Relaxed surfaces of Si3Ni3Al2 (R-3m)

Miller indices refer to the conventional cell with roughly a = 3.9 Å, c = 23.9 Å. A slab's termination, or an adsorbate's site, needn't be the most stable one. Unless it was free, the lattice is the bulk crystal's, which may come from another functional.

A (0001) slab with OH added as an adsorbate (Al6HNi9OSi9), relaxed in RPBE with the first 12 atoms held:
26
Lattice="0 6.7676 0 -5.8609 3.3838 0 0 0 20.6751" pbc="T T F"
Si 0 0 5.985
Si -1.954 3.384 5.985
Si -3.907 6.768 5.985
Ni -3.907 2.256 6.594
Ni 0 2.256 6.594
Ni -1.954 5.64 6.594
Si -1.954 1.128 7.464
Si -3.907 4.512 7.464
Si 0 4.512 7.464
Al -3.907 2.256 8.955
Al 0 2.256 8.955
Al -1.954 5.64 8.955
Ni -3.907 4.51 9.896
Ni -1.953 7.894 9.896
Ni 0 4.513 9.976
Si -1.956 3.381 10.873
Si -3.904 6.765 10.874
Si 0 6.763 10.884
Ni 0 2.25 11.416
Ni -1.951 5.638 11.427
Ni -3.909 9.022 11.428
Al -1.956 1.131 12.461
Al -3.904 4.515 12.462
Al -5.86 7.854 12.621
O 0 4.341 14.356
H -0.007 5.157 14.876

A (0001) slab with OH added as an adsorbate (Al6HNi9OSi9), relaxed in RPBE with the first 12 atoms held:
26
Lattice="0 6.7676 0 -5.8609 3.3838 0 0 0 20.6751" pbc="T T F"
Si 0 0 5.985
Si -1.954 3.384 5.985
Si -3.907 6.768 5.985
Ni -3.907 2.256 6.594
Ni 0 2.256 6.594
Ni -1.954 5.64 6.594
Si -1.954 1.128 7.464
Si -3.907 4.512 7.464
Si 0 4.512 7.464
Al -3.907 2.256 8.955
Al 0 2.256 8.955
Al -1.954 5.64 8.955
Ni -1.942 1.121 9.881
Ni -3.897 4.542 9.955
Ni -0.021 4.488 9.955
Si -0.027 0.015 10.654
Si -1.935 3.396 10.96
Si -3.909 6.746 10.96
Ni -3.85 2.223 11.285
Ni -1.979 5.609 11.517
Ni -5.847 5.677 11.517
Al -1.926 1.112 12.45
Al -4.232 4.194 12.623
Al -5.748 8.335 12.623
O -5.037 2.908 13.942
H -5.693 3.287 14.56
